Relaxed crystal structures

LiNb2Se (P4/nmm), relaxed in r2SCAN+rVV10:
{"group": "P4/nmm", "origin": 2, "cell": {"a": 3.478, "c": 10.642}, "sites": [["Nb", "2c", 0.25, 0.25, 0.0695], ["Nb", "2c", 0.25, 0.25, 0.7787], ["Se", "2c", 0.25, 0.25, 0.331], ["Li", "2b", 0.75, 0.25, 0.5]]}

Nb9Se (P4/mmm), relaxed in r2SCAN+rVV10:
{"group": "P4/mmm", "cell": {"a": 3.368, "c": 15.624}, "sites": [["Se", "1a", 0, 0, 0], ["Nb", "2h", 0.5, 0.5, 0.0965], ["Nb", "2g", 0, 0, 0.192], ["Nb", "2h", 0.5, 0.5, 0.2935], ["Nb", "2g", 0, 0, 0.3976], ["Nb", "1d", 0.5, 0.5, 0.5]]}

Zr2Nb7Se (P4/mmm), relaxed in r2SCAN+rVV10:
{"group": "P4/mmm", "cell": {"a": 3.387, "c": 16.099}, "sites": [["Se", "1a", 0, 0, 0], ["Zr", "2h", 0.5, 0.5, 0.0999], ["Nb", "2g", 0, 0, 0.2059], ["Nb", "2h", 0.5, 0.5, 0.2995], ["Nb", "2g", 0, 0, 0.402], ["Nb", "1d", 0.5, 0.5, 0.5]]}

ZrNb4 (P4/nmm), relaxed in r2SCAN+rVV10:
{"group": "P4/nmm", "origin": 2, "cell": {"a": 3.318, "c": 17.135}, "sites": [["Zr", "2c", 0.25, 0.25, 0.0622], ["Nb", "2c", 0.25, 0.25, 0.8298], ["Nb", "2c", 0.25, 0.25, 0.2606], ["Nb", "2c", 0.25, 0.25, 0.6431], ["Nb", "2c", 0.25, 0.25, 0.4531]]}

Nb9Se (C2/m), relaxed in r2SCAN+rVV10:
{"group": "C2/m", "cell": {"a": 10.462, "b": 3.332, "c": 20.467, "beta": 91.83}, "sites": [["Se", "4i", 0.6228, 0, 0.043], ["Nb", "4i", 0.9057, 0, 0.0649], ["Nb", "4i", 0.2298, 0, 0.1254], ["Nb", "4i", 0.5286, 0, 0.1703], ["Nb", "4i", 0.8418, 0, 0.2244], ["Nb", "4i", 0.1429, 0, 0.2737], ["Nb", "4i", 0.4438, 0, 0.3234], ["Nb", "4i", 0.7446, 0, 0.3741], ["Nb", "4i", 0.0462, 0, 0.4246], ["Nb", "4i", 0.3484, 0, 0.475]]}

Nb8MoSe (C2/m), relaxed in r2SCAN+rVV10:
{"group": "C2/m", "cell": {"a": 10.353, "b": 3.31, "c": 20.492, "beta": 91.16}, "sites": [["Se", "4i", 0.6221, 0, 0.0439], ["Nb", "4i", 0.9035, 0, 0.064], ["Nb", "4i", 0.228, 0, 0.1277], ["Nb", "4i", 0.5204, 0, 0.1708], ["Mo", "4i", 0.8349, 0, 0.2228], ["Nb", "4i", 0.141, 0, 0.2713], ["Nb", "4i", 0.4361, 0, 0.3203], ["Nb", "4i", 0.7392, 0, 0.3736], ["Nb", "4i", 0.0434, 0, 0.4232], ["Nb", "4i", 0.3488, 0, 0.4742]]}

Ti6Nb2Se (P-62m), relaxed in r2SCAN+rVV10:
{"group": "P-62m", "cell": {"a": 7.339, "c": 3.299}, "sites": [["Se", "1a", 0, 0, 0], ["Ti", "3g", 0.2704, 0, 0.5], ["Ti", "3f", 0.6179, 0, 0], ["Nb", "2d", "1/3", "2/3", 0.5]]}

Ti3Nb6Se (Cmcm), relaxed in r2SCAN+rVV10:
{"group": "Cmcm", "cell": {"a": 3.364, "b": 10.108, "c": 20.419}, "sites": [["Se", "4c", 0, 0.8387, 0.25], ["Ti", "4c", 0, 0.1338, 0.25], ["Ti", "8f", 0, 0.4461, 0.1731], ["Nb", "8f", 0, 0.7332, 0.1292], ["Nb", "8f", 0, 0.0477, 0.0761], ["Nb", "8f", 0, 0.3481, 0.0261]]}

Hf3Nb6Se (Cmcm), relaxed in r2SCAN+rVV10:
{"group": "Cmcm", "cell": {"a": 3.429, "b": 10.72, "c": 20.462}, "sites": [["Se", "4c", 0, 0.8391, 0.25], ["Hf", "4c", 0, 0.1445, 0.25], ["Hf", "8f", 0, 0.4525, 0.1686], ["Nb", "8f", 0, 0.7396, 0.1241], ["Nb", "8f", 0, 0.0603, 0.0712], ["Nb", "8f", 0, 0.3517, 0.0257]]}
